Relaxed structures from a DFT study of a free-standing (110) film of 8 cation layers cut from monoclinic (P21/c) Hf0.5Zr0.5O2; Hf and Zr in alternate planes, at +1.5% biaxial strain, bare

They can include metastable forms, forms that only their symmetry keeps from distorting, and reference structures, such as a clean host or a free molecule. Many lattices were held, and may come from another functional. Learned potentials proposed many of the starting structures, and made any amorphous part.

A bulk crystal (2 Hf, 8 O and 2 Zr atoms), relaxed in r2SCAN+rVV10 with the lattice of the film's plane held:
12
Lattice="5.3485 0 0 -0.8295 7.3579 0 -0.8525 3.5903 3.5886" pbc="T T T"
O 2.164 2.531 0.738
O 4.85 2.564 0.678
O 3.666 6.952 0.87
Zr 0.947 4.336 0.965
Hf 0.049 8.199 1.153
O 0.976 6.372 1.415
O 2.709 4.6 2.168
Zr 3.606 2.755 2.445
Hf 2.706 6.62 2.63
O 0.02 3.992 2.741
O 1.496 8.404 2.83
O -1.19 8.364 2.9

A film (8 Hf, 32 O and 8 Zr atoms), relaxed in r2SCAN+rVV10:
48
Lattice="5.3485 0 0 -0.8295 7.3579 0 0 0 26.8" pbc="T T F"
O 3.245 2.266 6.991
O 0.397 2.189 7.055
O 2.12 6.627 7.123
O -0.628 6.025 7.332
Zr 4.579 3.91 7.353
Hf 4.47 0.527 7.502
O 0.907 4.23 8.451
Zr 1.887 2.378 8.57
Hf 1.033 6.282 8.713
O 0.61 0.612 9.043
O 3.543 3.801 8.975
O 3.287 0.72 9.17
O 2.226 5.835 10.472
O -0.471 5.769 10.574
O 1.915 2.808 10.656
Zr 4.53 0.202 10.825
Hf 3.604 4.096 11.009
O 4.577 2.281 11.175
O 0.912 0.486 12.01
Zr 0.982 5.998 12.224
Hf 0.928 2.522 12.395
O 2.736 7.25 12.56
O -0.292 4.287 12.658
O 2.362 4.252 12.709
O 2.208 2.039 14.073
O 4.861 2.007 14.122
O 1.028 6.416 14.26
Zr 3.639 3.798 14.398
Hf 3.583 0.314 14.577
O 3.682 5.849 14.787
O 0.017 4.056 15.611
Zr 0.96 2.218 15.782
Hf 0.037 6.114 15.979
O 5.037 0.528 16.215
O 2.677 3.513 16.154
O 2.341 0.454 16.314
O 1.283 5.574 17.625
O 1.052 2.524 17.823
O 3.968 5.685 17.753
Zr 3.535 0.033 18.074
Hf 2.675 3.937 18.224
O 3.676 2.108 18.311
Zr 0.104 5.781 19.326
Hf -0.022 2.418 19.417
O 5.229 0.339 19.481
O 4.154 4.108 19.741
O 1.656 7.018 19.687
O 1.324 4.019 19.809
